Relaxed surfaces of HgGa2S4 (I-42m)

Miller indices refer to the conventional cell with roughly a = 5.3 Å, c = 10.9 Å. A slab's termination, or an adsorbate's site, needn't be the most stable one. Unless it was free, the lattice is the bulk crystal's, which may come from another functional.

A (103) slab (8 Ga, 4 Hg and 16 S atoms), relaxed in r2SCAN+rVV10:
28
Lattice="5.1698 0 0 -2.5849 9.5963 0 0 0 25.288" pbc="T T F"
S 1.558 7.619 6.716
S 1.24 3.895 6.813
Ga 2.275 5.708 7.472
Hg 2.466 9.102 8.301
S 3.761 1.864 8.365
Ga -0.007 3.64 8.651
S -1.132 5.68 8.908
S -1.128 9.293 10.158
Ga 2.594 1.699 10.298
S 1.132 3.405 10.666
Hg 2.689 5.375 11.046
S 1.201 7.434 11.445
Ga 2.588 9.188 11.931
S 4.016 1.552 12.119
S -1.153 5.107 13.169
Ga 0.003 7.067 13.356
S -1.384 8.821 13.843
Hg 2.689 1.283 14.242
S 1.133 3.254 14.622
Ga 2.594 4.96 14.991
S 1.457 6.962 15.13
S 4.038 0.979 16.38
Ga -0.006 3.02 16.637
S 3.761 4.796 16.923
Hg -0.118 7.154 16.986
Ga 2.275 0.952 17.817
S 1.24 2.765 18.476
S -1.027 8.636 18.572

A (001) slab (12 Ga, 6 Hg and 24 S atoms), relaxed in r2SCAN+rVV10:
42
Lattice="5.1698 0 0 0 10.3397 0 0 0 31.0978" pbc="T T F"
Hg 0.001 0.001 7.931
S 3.547 1.605 8.4
S 1.305 3.873 8.359
S 3.863 6.464 8.357
S 1.625 8.736 8.4
Ga 2.585 5.168 9.687
Ga 0.028 2.785 9.791
Ga 5.143 7.554 9.786
Ga 2.586 0.001 9.858
S 1.092 1.173 11.113
S 4.083 9.168 11.109
S 3.971 4.059 11.193
S 1.197 6.278 11.19
Hg 2.581 2.579 12.667
Hg 2.59 7.762 12.652
S 4.016 1.145 14.185
S 1.14 4.012 14.188
S 4.021 6.329 14.183
S 1.165 9.194 14.181
Ga 2.581 5.173 15.542
Ga 0.006 7.757 15.542
Ga 5.166 2.582 15.556
Ga 2.591 10.337 15.556
S 1.436 1.426 16.914
S 3.725 3.743 16.91
S 1.431 6.61 16.913
S 3.749 8.901 16.917
Hg 5.166 5.176 18.431
Hg 0.005 10.332 18.446
S 3.781 1.476 19.907
S 1.386 3.696 19.905
S 3.677 6.582 19.985
S 1.498 8.926 19.989
Ga 0.001 7.753 21.24
Ga 2.558 0.201 21.312
Ga 2.613 4.97 21.307
Ga 0 2.587 21.41
S 1.278 1.29 22.741
S 3.89 3.882 22.739
S 0.962 6.15 22.697
S 4.21 9.358 22.698
Hg 2.586 7.753 23.167

A (001) slab (16 Ga, 8 Hg and 32 S atoms), relaxed in r2SCAN+rVV10 with the first 18 atoms held:
56
Lattice="5.1698 0 0 0 10.3397 0 0 0 36.7505" pbc="T T F"
Ga 2.585 0 15.549
Ga 0 2.585 15.549
Ga 2.585 5.17 15.549
Ga 0 7.755 15.549
S 1.44 1.44 16.902
S 3.73 3.73 16.902
S 1.44 6.61 16.902
S 3.73 8.899 16.902
Hg 0 0 18.375
Hg 0 5.17 18.375
S 3.73 1.44 19.849
S 1.44 3.73 19.849
S 3.73 6.61 19.849
S 1.44 8.899 19.849
Ga 2.585 0 21.202
Ga 0 2.585 21.202
Ga 2.585 5.17 21.202
Ga 0 7.755 21.202
Hg 0 0 7.934
S 3.546 1.605 8.403
S 1.306 3.874 8.362
S 3.863 6.465 8.362
S 1.624 8.735 8.403
Ga 2.585 5.169 9.694
Ga 0.025 2.785 9.791
Ga 5.143 7.554 9.79
Ga 2.585 0 9.86
S 1.09 1.173 11.114
S 4.08 9.167 11.114
S 3.973 4.06 11.197
S 1.197 6.28 11.195
Hg 2.579 2.578 12.664
Hg 2.59 7.762 12.663
S 4.016 1.145 14.182
S 1.145 4.017 14.186
S 4.025 6.323 14.186
S 1.154 9.194 14.181
S 1.145 1.153 22.564
S 4.016 4.025 22.569
S 1.154 6.315 22.569
S 4.025 9.186 22.564
Hg 2.579 2.592 24.086
Hg 2.59 7.748 24.087
S 3.973 1.11 25.554
S 1.09 3.997 25.637
S 4.08 6.342 25.637
S 1.197 9.229 25.555
Ga 2.585 5.17 26.89
Ga 0.025 2.385 26.96
Ga 5.143 7.955 26.96
Ga 2.585 0.001 27.057
S 3.546 3.565 28.347
S 1.624 6.774 28.348
S 1.306 1.296 28.388
S 3.863 9.045 28.388
Hg 0 5.169 28.816
